Relaxed surfaces of Re2P (Pnma)

Miller indices refer to the conventional cell with roughly a = 5.5 Å, b = 2.9 Å, c = 10.0 Å. A slab's termination, or an adsorbate's site, needn't be the most stable one. Unless it was free, the lattice is the bulk crystal's, which may come from another functional.

A (001) slab (4 P and 8 Re atoms), relaxed in RPBE:
12
Lattice="2.9675 0 0 0 5.5829 0 0 0 23.3561" pbc="T T F"
P 2.226 0.459 7.53
Re 2.226 3.68 7.497
Re 0.742 1.876 8.712
Re 0.742 4.72 9.478
P 2.226 3.359 10.703
Re 2.226 0.965 11.029
Re 0.742 4.618 12.327
P 0.742 2.224 12.653
Re 2.226 0.863 13.878
Re 2.226 3.707 14.644
P 0.742 5.123 15.826
Re 0.742 1.903 15.859

A (001) slab with N added as an adsorbate (1 N, 8 P and 16 Re atoms), relaxed in RPBE with the first 14 atoms held:
25
Lattice="-5.9351 0 0 -2.9675 -5.5829 0 0 0 23.3561" pbc="T T F"
Re -6.677 -1.903 6.247
Re -3.709 -1.903 6.247
P -6.677 -5.123 6.28
P -3.709 -5.123 6.28
Re -5.193 -3.707 7.462
Re -2.226 -3.707 7.462
Re -5.193 -0.863 8.228
Re -2.226 -0.863 8.228
P -6.677 -2.224 9.453
P -3.709 -2.224 9.453
Re -6.677 -4.618 9.779
Re -3.709 -4.618 9.779
Re -5.193 -0.965 11.077
Re -2.226 -0.965 11.077
P -5.195 -3.347 11.44
P -2.224 -3.347 11.44
Re -3.709 -4.766 12.597
Re -6.677 -4.731 12.646
Re -6.677 -1.908 13.281
Re -3.709 -1.956 13.484
P -5.249 -0.452 14.447
P -2.17 -0.452 14.447
Re -5.249 -3.71 14.771
Re -2.169 -3.71 14.771
N -6.677 -3.575 16.007
